Relaxed structures from a DFT study of interstitial H at the I3 (T2) stacking fault on (0001) in Ge (P63/mmc)

They can include metastable forms and reference structures, such as a clean host or a free molecule. Learned potentials proposed many of the starting structures, and made any amorphous part.

A guest at one site (Ge192H, charge +1), relaxed in r2SCAN:
193
Lattice="11.99 -6.9224 0 0 13.8448 0 0 0 26.365" pbc="T T T"
Ge 5.993 -3.457 0.03
Ge 9.971 -3.364 0.044
Ge 4.05 -0.006 0.037
Ge 7.997 0.027 0.034
Ge 11.987 0.001 0.03
Ge 1.999 3.474 0.044
Ge 5.995 3.467 0.031
Ge 9.984 3.459 0.044
Ge 3.977 6.909 0.034
Ge 7.901 6.895 0.044
Ge 2.033 10.344 0.038
Ge 0.353 -0.201 0.159
Ge 5.998 -3.46 2.5
Ge 9.994 -3.453 2.509
Ge 4.018 -0.001 2.507
Ge 8.004 0 2.502
Ge 2.004 3.463 2.511
Ge 6 3.458 2.5
Ge 9.995 3.459 2.511
Ge 0.008 6.924 2.5
Ge 4.004 6.917 2.502
Ge 7.99 6.92 2.509
Ge 2.012 10.371 2.508
Ge 0.042 -0.021 2.586
Ge 9.996 -5.769 3.309
Ge 4.003 -2.309 3.337
Ge 7.991 -2.307 3.337
Ge 9.999 1.15 3.336
Ge 6.01 1.153 3.339
Ge 0.006 4.619 3.335
Ge 4.005 4.613 3.336
Ge 7.995 4.61 3.335
Ge 2.008 8.066 3.338
Ge 5.995 8.08 3.337
Ge 2.036 1.163 3.361
Ge 0.012 11.503 3.361
Ge 10.003 -5.773 5.791
Ge 4.002 -2.308 5.807
Ge 7.997 -2.308 5.806
Ge 2.016 1.156 5.824
Ge 6.005 1.153 5.807
Ge 9.998 1.152 5.805
Ge 0.005 4.614 5.805
Ge 4.004 4.613 5.806
Ge 7.998 4.614 5.805
Ge 2.005 8.071 5.807
Ge 5.999 8.077 5.805
Ge 0.008 11.524 5.824
Ge 6 -3.461 6.635
Ge 9.998 -3.464 6.626
Ge 0.011 -0.003 6.63
Ge 4.012 -0.003 6.641
Ge 8.002 -0.001 6.635
Ge 2.005 3.466 6.639
Ge 6.001 3.461 6.635
Ge 9.993 3.457 6.639
Ge 0.006 6.922 6.635
Ge 4.004 6.92 6.635
Ge 8.002 6.923 6.626
Ge 2.011 10.377 6.641
Ge 5.998 -3.461 9.106
Ge 9.995 -3.464 9.101
Ge 0.003 0 9.104
Ge 4.002 -0.001 9.11
Ge 7.997 0 9.107
Ge 2.002 3.464 9.109
Ge 5.998 3.462 9.106
Ge 9.993 3.46 9.109
Ge 0.003 6.922 9.106
Ge 4.001 6.922 9.107
Ge 7.999 6.924 9.101
Ge 2.003 10.382 9.11
Ge 9.994 -5.769 9.928
Ge 4 -2.308 9.932
Ge 7.996 -2.309 9.927
Ge 2.001 1.154 9.928
Ge 5.999 1.154 9.931
Ge 9.994 1.152 9.931
Ge 0 4.614 9.929
Ge 4 4.615 9.931
Ge 7.995 4.617 9.929
Ge 2 8.074 9.931
Ge 5.999 8.076 9.927
Ge 0.002 11.537 9.928
Ge 9.993 -5.767 12.378
Ge 3.998 -2.305 12.38
Ge 7.995 -2.306 12.378
Ge 1.999 1.155 12.378
Ge 5.996 1.157 12.379
Ge 9.994 1.156 12.38
Ge 0 4.617 12.379
Ge 3.998 4.616 12.38
Ge 7.994 4.618 12.379
Ge 1.999 8.078 12.379
Ge 5.997 8.078 12.378
Ge 0.001 11.54 12.378
Ge 7.994 -4.613 13.202
Ge 1.998 -1.152 13.203
Ge 5.995 -1.152 13.2
Ge 9.992 -1.152 13.203
Ge 0 2.309 13.202
Ge 3.995 2.308 13.203
Ge 7.994 2.309 13.201
Ge 1.998 5.77 13.201
Ge 5.995 5.77 13.203
Ge 9.992 5.771 13.202
Ge 0 9.233 13.203
Ge 3.997 9.231 13.2
Ge 7.991 -4.611 15.677
Ge 11.987 -4.612 15.677
Ge 1.995 -1.15 15.678
Ge 5.991 -1.149 15.673
Ge 9.989 -1.15 15.677
Ge 3.992 2.31 15.679
Ge 7.99 2.309 15.674
Ge 11.987 2.313 15.679
Ge 1.997 5.773 15.674
Ge 5.992 5.771 15.677
Ge 9.989 5.772 15.677
Ge 3.992 9.234 15.673
Ge 9.99 -5.765 16.502
Ge 3.995 -2.304 16.499
Ge 7.989 -2.301 16.496
Ge 1.994 1.156 16.505
Ge 5.992 1.158 16.499
Ge 9.989 1.158 16.5
Ge 0 4.62 16.497
Ge 3.994 4.619 16.5
Ge 7.991 4.616 16.497
Ge 11.988 4.622 16.505
Ge 1.995 8.081 16.499
Ge 5.99 8.081 16.496
Ge 3.992 -2.304 18.949
Ge 7.982 -2.297 18.943
Ge 5.988 1.16 18.949
Ge 9.986 1.158 18.949
Ge -0.001 4.623 18.945
Ge 3.991 4.619 18.949
Ge 7.987 4.613 18.945
Ge 1.991 8.081 18.949
Ge 5.981 8.083 18.943
Ge 9.981 -5.762 18.954
Ge 1.991 1.157 18.958
Ge 11.985 4.622 18.958
Ge 11.979 -6.914 19.789
Ge 5.991 -3.457 19.773
Ge 9.984 -3.444 19.755
Ge 3.993 0.003 19.774
Ge 7.987 0.009 19.773
Ge 11.984 0.006 19.774
Ge 1.995 3.466 19.775
Ge 5.989 3.466 19.774
Ge 9.988 3.465 19.775
Ge 3.988 6.927 19.773
Ge 7.977 6.923 19.755
Ge 1.996 10.388 19.774
Ge 5.99 -3.455 22.245
Ge 9.981 -3.423 22.221
Ge 3.998 0 22.246
Ge 7.985 0.014 22.244
Ge 11.984 0.008 22.246
Ge 1.999 3.47 22.247
Ge 5.988 3.467 22.246
Ge 9.987 3.461 22.247
Ge 3.983 6.927 22.244
Ge 7.957 6.917 22.221
Ge 2.002 10.388 22.246
Ge 11.987 -6.918 22.273
Ge 9.951 -5.743 22.997
Ge 3.995 -2.304 23.083
Ge 7.981 -2.291 23.075
Ge 11.988 -2.302 23.072
Ge 2.003 1.16 23.074
Ge 5.989 1.163 23.081
Ge 9.985 1.156 23.083
Ge 3.993 4.622 23.083
Ge 7.989 4.617 23.071
Ge 1.989 8.08 23.081
Ge 5.976 8.082 23.075
Ge -0.001 11.533 23.074
Ge 9.64 -5.564 25.424
Ge 7.96 -2.264 25.545
Ge 2.092 1.185 25.539
Ge 6.016 1.171 25.549
Ge 0.009 4.622 25.539
Ge 7.994 4.606 25.539
Ge 1.996 8.053 25.549
Ge 5.943 8.086 25.545
Ge 0.022 11.444 25.539
Ge 4.001 -2.308 25.552
Ge 9.996 1.157 25.552
Ge 3.998 4.613 25.552
H 10.991 -6.344 25.973

A guest at one site (Ge192H, charge +1), relaxed in r2SCAN:
193
Lattice="11.99 -6.9224 0 0 13.8448 0 0 0 26.365" pbc="T T T"
Ge 5.999 -3.461 0.024
Ge 9.997 -3.441 0.024
Ge 4.01 -0.009 0.024
Ge 7.994 0.002 0.025
Ge 1.995 3.481 0.024
Ge 5.993 3.462 0.024
Ge 9.976 3.459 0.024
Ge 0.001 6.929 0.024
Ge 3.997 6.925 0.025
Ge 7.982 6.913 0.024
Ge 2.017 10.381 0.024
H 0.002 0.001 1.259
Ge 5.999 -3.461 2.494
Ge 9.997 -3.441 2.495
Ge 4.01 -0.009 2.495
Ge 7.994 0.002 2.493
Ge 1.995 3.481 2.495
Ge 5.993 3.462 2.494
Ge 9.975 3.459 2.495
Ge 0.001 6.929 2.494
Ge 3.997 6.925 2.493
Ge 7.982 6.913 2.495
Ge 2.017 10.381 2.495
Ge 0.001 0.002 2.918
Ge 4.004 -2.309 3.341
Ge 7.99 -2.302 3.331
Ge 5.999 1.157 3.331
Ge 9.99 1.151 3.331
Ge 0 4.625 3.34
Ge 4 4.62 3.331
Ge 7.986 4.613 3.341
Ge 2 8.074 3.331
Ge 5.99 8.079 3.331
Ge 9.92 -5.725 3.383
Ge 2.069 1.197 3.384
Ge 0 11.456 3.382
Ge 3.997 -2.306 5.81
Ge 7.991 -2.303 5.802
Ge 5.998 1.157 5.802
Ge 9.991 1.153 5.803
Ge 0 4.618 5.81
Ge 3.999 4.619 5.802
Ge 7.993 4.617 5.81
Ge 1.999 8.075 5.803
Ge 5.993 8.079 5.802
Ge 9.974 -5.756 5.851
Ge 2.017 1.167 5.851
Ge 0 11.519 5.85
Ge 5.998 -3.459 6.635
Ge 0.001 0.003 6.642
Ge 7.995 0.003 6.633
Ge 5.995 3.463 6.635
Ge 0.001 6.927 6.635
Ge 3.998 6.925 6.633
Ge 9.99 -3.443 6.651
Ge 4.013 -0.003 6.651
Ge 2.003 3.48 6.651
Ge 9.981 3.454 6.651
Ge 7.98 6.92 6.651
Ge 2.011 10.376 6.651
Ge 5.997 -3.46 9.107
Ge 9.991 -3.454 9.119
Ge 0 0.002 9.116
Ge 4.002 0 9.119
Ge 7.994 0.002 9.106
Ge 1.999 3.469 9.119
Ge 5.994 3.462 9.107
Ge 9.987 3.46 9.119
Ge 0 6.926 9.107
Ge 3.997 6.924 9.106
Ge 7.989 6.922 9.119
Ge 2.003 10.382 9.119
Ge 9.989 -5.766 9.933
Ge 4 -2.308 9.937
Ge 7.99 -2.304 9.935
Ge 2 1.157 9.933
Ge 5.998 1.156 9.935
Ge 9.99 1.152 9.934
Ge -0.001 4.621 9.937
Ge 3.999 4.619 9.935
Ge 7.989 4.614 9.937
Ge 1.999 8.074 9.934
Ge 5.991 8.079 9.935
Ge -0.001 11.536 9.933
Ge 9.992 -5.766 12.382
Ge 3.998 -2.306 12.385
Ge 7.993 -2.304 12.383
Ge 2 1.157 12.382
Ge 5.997 1.157 12.383
Ge 9.993 1.154 12.383
Ge 0.001 4.618 12.385
Ge 3.999 4.618 12.383
Ge 7.993 4.617 12.385
Ge 1.999 8.077 12.383
Ge 5.994 8.08 12.383
Ge 0.001 11.539 12.383
Ge 7.992 -4.612 13.205
Ge 1.999 -1.152 13.205
Ge 5.995 -1.15 13.205
Ge 9.991 -1.152 13.205
Ge 0 2.309 13.205
Ge 3.998 2.31 13.205
Ge 7.995 2.309 13.205
Ge 2 5.77 13.205
Ge 5.995 5.772 13.205
Ge 9.992 5.771 13.205
Ge 0 9.231 13.205
Ge 3.996 9.231 13.205
Ge 7.992 -4.612 15.679
Ge 1.999 -1.152 15.679
Ge 5.995 -1.15 15.678
Ge 9.991 -1.152 15.678
Ge 0 2.309 15.679
Ge 3.998 2.31 15.679
Ge 7.995 2.309 15.678
Ge 2 5.77 15.678
Ge 5.995 5.772 15.678
Ge 9.992 5.771 15.679
Ge 0 9.231 15.679
Ge 3.996 9.231 15.678
Ge 9.992 -5.766 16.501
Ge 3.998 -2.306 16.498
Ge 7.993 -2.304 16.5
Ge 2 1.157 16.501
Ge 5.997 1.157 16.5
Ge 9.993 1.154 16.501
Ge 0.001 4.618 16.498
Ge 3.999 4.618 16.5
Ge 7.993 4.617 16.498
Ge 1.999 8.077 16.501
Ge 5.994 8.08 16.501
Ge 0.001 11.539 16.501
Ge 4 -2.308 18.946
Ge 7.99 -2.304 18.949
Ge 5.998 1.156 18.949
Ge 9.99 1.152 18.949
Ge -0.001 4.621 18.946
Ge 3.999 4.619 18.949
Ge 7.989 4.614 18.946
Ge 1.999 8.074 18.949
Ge 5.991 8.079 18.949
Ge -0.001 11.536 18.95
Ge 9.989 -5.766 18.95
Ge 2 1.157 18.95
Ge 5.997 -3.46 19.776
Ge 9.991 -3.454 19.764
Ge 0 0.002 19.768
Ge 4.002 0 19.764
Ge 7.994 0.002 19.777
Ge 1.999 3.469 19.764
Ge 5.994 3.462 19.776
Ge 9.987 3.46 19.765
Ge 0 6.926 19.776
Ge 3.997 6.924 19.777
Ge 7.989 6.922 19.764
Ge 2.003 10.382 19.765
Ge 5.998 -3.459 22.248
Ge 9.99 -3.443 22.233
Ge 0.001 0.003 22.241
Ge 4.013 -0.003 22.232
Ge 7.994 0.003 22.25
Ge 2.002 3.48 22.233
Ge 5.995 3.463 22.248
Ge 9.981 3.454 22.233
Ge 0.001 6.927 22.248
Ge 3.998 6.925 22.25
Ge 7.98 6.92 22.233
Ge 2.011 10.376 22.233
Ge 9.974 -5.756 23.033
Ge 2.017 1.167 23.032
Ge 0 11.519 23.033
Ge 3.997 -2.306 23.073
Ge 7.991 -2.303 23.081
Ge 5.998 1.157 23.081
Ge 9.991 1.153 23.081
Ge 0 4.618 23.074
Ge 3.999 4.619 23.081
Ge 7.993 4.617 23.073
Ge 1.999 8.075 23.081
Ge 5.993 8.079 23.081
Ge 9.92 -5.725 25.5
Ge 4.004 -2.309 25.543
Ge 2.069 1.197 25.499
Ge 0 4.625 25.543
Ge 7.986 4.613 25.543
Ge 0 11.457 25.501
Ge 7.99 -2.302 25.552
Ge 5.999 1.157 25.552
Ge 9.99 1.151 25.552
Ge 4 4.62 25.552
Ge 2 8.074 25.552
Ge 5.99 8.079 25.552
Ge 0.001 0.002 25.965

A guest at one site (Ge192H, charge +1), relaxed in r2SCAN:
193
Lattice="11.99 -6.9224 0 0 13.8448 0 0 0 26.365" pbc="T T T"
Ge 6 -3.461 0.017
Ge 9.997 -3.464 0.022
Ge 0.005 0 0.018
Ge 4.004 -0.001 0.011
Ge 7.999 -0.001 0.016
Ge 2.003 3.464 0.013
Ge 6 3.461 0.017
Ge 9.994 3.46 0.013
Ge 0.005 6.922 0.017
Ge 4.003 6.922 0.016
Ge 8 6.923 0.022
Ge 2.005 10.381 0.011
Ge 6.001 -3.462 2.486
Ge 9.998 -3.465 2.493
Ge 0.012 -0.004 2.489
Ge 4.012 -0.003 2.478
Ge 8.003 -0.002 2.485
Ge 2.006 3.466 2.481
Ge 6.002 3.46 2.485
Ge 9.993 3.457 2.48
Ge 0.007 6.921 2.486
Ge 4.005 6.919 2.485
Ge 8.002 6.922 2.493
Ge 2.011 10.376 2.478
Ge 10.004 -5.774 3.328
Ge 4.002 -2.309 3.313
Ge 7.997 -2.309 3.315
Ge 2.016 1.156 3.294
Ge 6.005 1.152 3.313
Ge 9.998 1.151 3.315
Ge 0.005 4.614 3.315
Ge 4.004 4.613 3.314
Ge 7.998 4.614 3.315
Ge 2.006 8.071 3.313
Ge 6 8.076 3.315
Ge 0.009 11.523 3.294
Ge 9.997 -5.77 5.809
Ge 4.003 -2.309 5.783
Ge 7.991 -2.308 5.784
Ge 9.999 1.15 5.784
Ge 2.036 1.162 5.757
Ge 6.01 1.152 5.781
Ge 0.006 4.618 5.786
Ge 4.005 4.612 5.784
Ge 7.995 4.61 5.786
Ge 2.008 8.067 5.781
Ge 5.996 8.08 5.784
Ge 0.012 11.502 5.757
Ge 0.043 -0.022 6.531
Ge 5.998 -3.461 6.619
Ge 9.994 -3.455 6.613
Ge 4.017 -0.002 6.613
Ge 8.004 -0.001 6.618
Ge 2.004 3.462 6.609
Ge 6 3.457 6.619
Ge 9.996 3.46 6.609
Ge 0.008 6.924 6.619
Ge 4.005 6.917 6.618
Ge 7.991 6.921 6.613
Ge 2.012 10.371 6.613
Ge 0.344 -0.196 8.959
Ge 5.991 -3.457 9.091
Ge 9.969 -3.365 9.081
Ge 4.046 -0.005 9.086
Ge 7.994 0.027 9.089
Ge 11.986 0.001 9.09
Ge 2 3.471 9.079
Ge 5.994 3.467 9.09
Ge 9.986 3.458 9.079
Ge 3.975 6.911 9.089
Ge 7.9 6.896 9.081
Ge 2.03 10.346 9.086
H 10.989 -6.342 9.509
Ge 4 -2.308 9.931
Ge 7.958 -2.264 9.938
Ge 2.087 1.182 9.947
Ge 6.013 1.171 9.934
Ge 9.994 1.156 9.93
Ge 0.011 4.622 9.941
Ge 3.997 4.614 9.93
Ge 7.994 4.604 9.941
Ge 1.993 8.054 9.934
Ge 5.94 8.087 9.938
Ge 0.022 11.448 9.947
Ge 9.636 -5.562 10.067
Ge 3.999 -2.306 12.381
Ge 7.985 -2.291 12.389
Ge 11.986 -2.292 12.387
Ge 1.997 1.15 12.395
Ge 5.989 1.161 12.383
Ge 9.985 1.162 12.38
Ge 3.989 4.62 12.38
Ge 7.98 4.614 12.387
Ge 1.991 8.081 12.383
Ge 5.979 8.079 12.389
Ge 0.005 11.544 12.395
Ge 9.963 -5.75 12.47
Ge 7.951 -4.589 13.246
Ge 2.004 -1.155 13.217
Ge 5.987 -1.143 13.216
Ge 9.985 -1.144 13.214
Ge 0.004 2.326 13.211
Ge 3.993 2.316 13.215
Ge 7.987 2.308 13.215
Ge 11.981 2.309 13.214
Ge 1.996 5.776 13.215
Ge 5.985 5.772 13.214
Ge 9.98 5.758 13.211
Ge 3.984 9.235 13.216
Ge 7.978 -4.605 15.714
Ge 11.988 -4.611 15.689
Ge 1.996 -1.151 15.692
Ge 5.989 -1.147 15.69
Ge 9.988 -1.149 15.689
Ge 3.994 2.312 15.689
Ge 7.99 2.311 15.689
Ge 11.986 2.31 15.689
Ge 1.995 5.773 15.689
Ge 5.991 5.772 15.689
Ge 9.989 5.771 15.689
Ge 3.989 9.235 15.69
Ge 9.988 -5.764 16.511
Ge 3.995 -2.304 16.516
Ge 7.989 -2.294 16.52
Ge 11.988 -2.302 16.512
Ge 1.997 1.158 16.513
Ge 5.992 1.159 16.514
Ge 9.989 1.158 16.514
Ge 3.994 4.619 16.514
Ge 7.99 4.618 16.512
Ge 11.988 4.618 16.513
Ge 1.994 8.08 16.514
Ge 5.983 8.077 16.52
Ge 9.99 -5.767 18.962
Ge 3.994 -2.305 18.965
Ge 7.991 -2.302 18.968
Ge 11.988 -2.306 18.963
Ge 1.996 1.156 18.963
Ge 5.993 1.157 18.964
Ge 9.989 1.156 18.964
Ge 3.994 4.617 18.964
Ge 7.991 4.618 18.963
Ge 11.987 4.617 18.963
Ge 1.995 8.078 18.964
Ge 5.99 8.077 18.968
Ge 11.989 -6.92 19.786
Ge 5.994 -3.459 19.788
Ge 9.99 -3.459 19.786
Ge 3.995 0.003 19.787
Ge 7.992 0.005 19.789
Ge 11.988 0.002 19.786
Ge 1.997 3.464 19.787
Ge 5.994 3.464 19.786
Ge 9.99 3.464 19.787
Ge 3.993 6.924 19.79
Ge 7.992 6.925 19.786
Ge 1.996 10.386 19.787
Ge 5.998 -3.46 22.259
Ge 9.994 -3.46 22.257
Ge 0.002 0.002 22.258
Ge 3.999 0.002 22.258
Ge 7.996 0.002 22.26
Ge 2 3.463 22.258
Ge 5.998 3.464 22.257
Ge 9.993 3.463 22.258
Ge 0.002 6.923 22.257
Ge 3.999 6.924 22.26
Ge 7.996 6.924 22.257
Ge 2 10.385 22.258
Ge 9.993 -5.768 23.086
Ge 3.999 -2.307 23.083
Ge 7.996 -2.307 23.087
Ge 1.999 1.154 23.086
Ge 5.997 1.156 23.085
Ge 9.994 1.155 23.085
Ge 0 4.615 23.085
Ge 3.998 4.615 23.085
Ge 7.994 4.617 23.085
Ge 1.999 8.076 23.085
Ge 5.997 8.076 23.087
Ge 0.001 11.538 23.086
Ge 9.996 -5.77 25.555
Ge 4.002 -2.309 25.55
Ge 7.998 -2.309 25.556
Ge 2.002 1.153 25.556
Ge 6.001 1.154 25.553
Ge 9.996 1.152 25.553
Ge 0.002 4.614 25.555
Ge 4.001 4.614 25.553
Ge 7.996 4.616 25.555
Ge 2.002 8.073 25.553
Ge 6 8.075 25.556
Ge 0.003 11.536 25.556

A guest at one site (Ge192H, charge +1), relaxed in r2SCAN:
193
Lattice="11.99 -6.9224 0 0 13.8448 0 0 0 26.365" pbc="T T T"
Ge 5.997 -3.46 0.018
Ge 9.992 -3.459 0.015
Ge 0 0.001 0.017
Ge 3.998 0.001 0.017
Ge 7.996 0.001 0.018
Ge 1.999 3.464 0.018
Ge 5.997 3.463 0.015
Ge 9.991 3.462 0.018
Ge 0.001 6.926 0.018
Ge 3.998 6.926 0.018
Ge 7.993 6.924 0.018
Ge 1.999 10.385 0.015
Ge 11.988 -6.922 2.486
Ge 5.999 -3.462 2.485
Ge 9.989 -3.457 2.482
Ge 4.001 0 2.486
Ge 7.998 0.001 2.485
Ge 1.999 3.466 2.486
Ge 6 3.465 2.482
Ge 9.99 3.46 2.485
Ge 0 6.928 2.485
Ge 3.999 6.928 2.485
Ge 7.991 6.923 2.485
Ge 1.999 10.381 2.482
Ge 9.987 -5.765 3.305
Ge 7.992 -2.305 3.317
Ge 11.985 -2.303 3.305
Ge 1.998 1.155 3.306
Ge 6 1.158 3.305
Ge 9.992 1.155 3.319
Ge 4.002 4.619 3.305
Ge 7.995 4.617 3.317
Ge 1.998 8.075 3.317
Ge 5.995 8.077 3.319
Ge 0 11.533 3.305
Ge 3.997 11.533 3.305
Ge 7.992 -2.305 5.787
Ge 11.978 -2.296 5.77
Ge 1.998 1.155 5.776
Ge 6.01 1.161 5.77
Ge 9.992 1.155 5.789
Ge 4.009 4.627 5.77
Ge 7.995 4.617 5.787
Ge 11.987 4.6 5.77
Ge 1.998 8.076 5.787
Ge 5.995 8.077 5.789
Ge 9.977 8.083 5.77
Ge 4 11.523 5.77
Ge 5.998 -3.461 6.619
Ge 9.992 -3.459 6.612
Ge 4.016 -0.009 6.568
Ge 7.997 0.001 6.619
Ge 1.999 3.484 6.568
Ge 5.997 3.463 6.612
Ge 9.991 3.461 6.619
Ge 0 6.927 6.619
Ge 3.998 6.926 6.619
Ge 7.992 6.924 6.619
Ge 11.973 6.914 6.567
Ge 1.999 10.385 6.612
Ge 4.068 -0.04 9.036
Ge 1.998 3.544 9.036
Ge 11.92 6.883 9.035
Ge 5.997 -3.462 9.093
Ge 9.983 -3.455 9.084
Ge 7.997 0.002 9.093
Ge 6.004 3.468 9.084
Ge 9.991 3.46 9.093
Ge -0.001 6.926 9.093
Ge 3.999 6.926 9.093
Ge 7.991 6.924 9.093
Ge 1.999 10.375 9.084
Ge 1.998 1.155 9.497
Ge 9.98 -5.754 9.925
Ge 7.988 -2.304 9.926
Ge 11.972 -2.304 9.925
Ge 6.005 1.168 9.925
Ge 9.991 1.155 9.926
Ge 4.013 4.618 9.925
Ge 7.998 4.619 9.926
Ge 1.998 8.071 9.926
Ge 5.995 8.077 9.926
Ge 0.006 11.522 9.925
Ge 3.99 11.522 9.925
H 1.999 1.155 11.151
Ge 4.015 -2.308 12.378
Ge 7.999 -2.309 12.376
Ge 6.006 1.142 12.378
Ge 9.992 1.155 12.376
Ge 0.008 4.633 12.378
Ge 3.991 4.632 12.378
Ge 7.989 4.614 12.376
Ge 11.974 4.614 12.378
Ge 1.999 8.084 12.376
Ge 5.996 8.078 12.376
Ge 9.982 8.064 12.377
Ge 1.999 1.155 12.802
Ge 7.99 -4.614 13.209
Ge 6.004 -1.158 13.219
Ge 9.99 -1.15 13.209
Ge 7.996 2.309 13.209
Ge 11.988 2.306 13.209
Ge 1.999 5.78 13.219
Ge 5.996 5.772 13.209
Ge 9.983 5.765 13.219
Ge 3.998 9.229 13.209
Ge 11.92 -4.573 13.267
Ge 4.066 2.349 13.267
Ge 1.999 12.611 13.267
Ge 7.991 -4.613 15.686
Ge 11.972 -4.603 15.738
Ge 5.996 -1.153 15.694
Ge 9.99 -1.151 15.686
Ge 4.015 2.319 15.739
Ge 7.996 2.309 15.686
Ge 1.999 5.771 15.694
Ge 5.997 5.772 15.686
Ge 9.991 5.77 15.694
Ge 0 9.229 15.686
Ge 3.997 9.229 15.686
Ge 1.999 12.672 15.738
Ge 4.01 -2.316 16.531
Ge 7.996 -2.307 16.515
Ge 11.988 -2.29 16.531
Ge 6.011 1.15 16.531
Ge 1.999 1.156 16.527
Ge 9.993 1.156 16.513
Ge 4.001 4.632 16.531
Ge 7.992 4.616 16.515
Ge 11.979 4.606 16.531
Ge 1.999 8.08 16.515
Ge 5.996 8.078 16.513
Ge 9.978 8.072 16.531
Ge 4.001 -2.311 18.977
Ge 7.993 -2.307 18.966
Ge 11.988 -2.301 18.977
Ge 1.998 1.154 18.977
Ge 6 1.153 18.977
Ge 9.991 1.154 18.964
Ge 3.997 4.622 18.977
Ge 7.992 4.615 18.966
Ge 11.985 4.612 18.977
Ge 1.998 8.078 18.966
Ge 5.994 8.077 18.964
Ge 9.986 8.075 18.977
Ge 6 -3.463 19.794
Ge 9.991 -3.459 19.793
Ge 4 0 19.793
Ge 7.998 -0.001 19.794
Ge 1.999 3.466 19.793
Ge 5.996 3.463 19.793
Ge 9.987 3.46 19.794
Ge 0 6.929 19.794
Ge 3.997 6.929 19.794
Ge 7.989 6.921 19.794
Ge 11.987 6.922 19.793
Ge 1.999 10.384 19.793
Ge 5.998 -3.46 22.263
Ge 9.993 -3.459 22.263
Ge 0.001 0.002 22.264
Ge 3.998 0.001 22.264
Ge 7.996 0.001 22.263
Ge 1.999 3.464 22.264
Ge 5.996 3.463 22.263
Ge 9.991 3.462 22.263
Ge 0.001 6.927 22.263
Ge 3.998 6.927 22.263
Ge 7.993 6.923 22.263
Ge 1.999 10.385 22.263
Ge 9.99 -5.768 23.088
Ge 3.998 -2.307 23.089
Ge 7.994 -2.307 23.09
Ge 1.999 1.155 23.089
Ge 5.996 1.155 23.088
Ge 9.992 1.155 23.09
Ge 0 4.618 23.089
Ge 3.997 4.618 23.088
Ge 7.993 4.616 23.09
Ge 1.998 8.078 23.089
Ge 5.995 8.077 23.09
Ge -0.001 11.538 23.089
Ge 9.99 -5.768 25.557
Ge 3.998 -2.307 25.557
Ge 7.993 -2.306 25.556
Ge 1.998 1.155 25.557
Ge 5.996 1.154 25.557
Ge 9.992 1.155 25.557
Ge 0 4.618 25.557
Ge 3.997 4.618 25.557
Ge 7.994 4.616 25.556
Ge 1.998 8.077 25.556
Ge 5.995 8.077 25.557
Ge -0.001 11.538 25.557
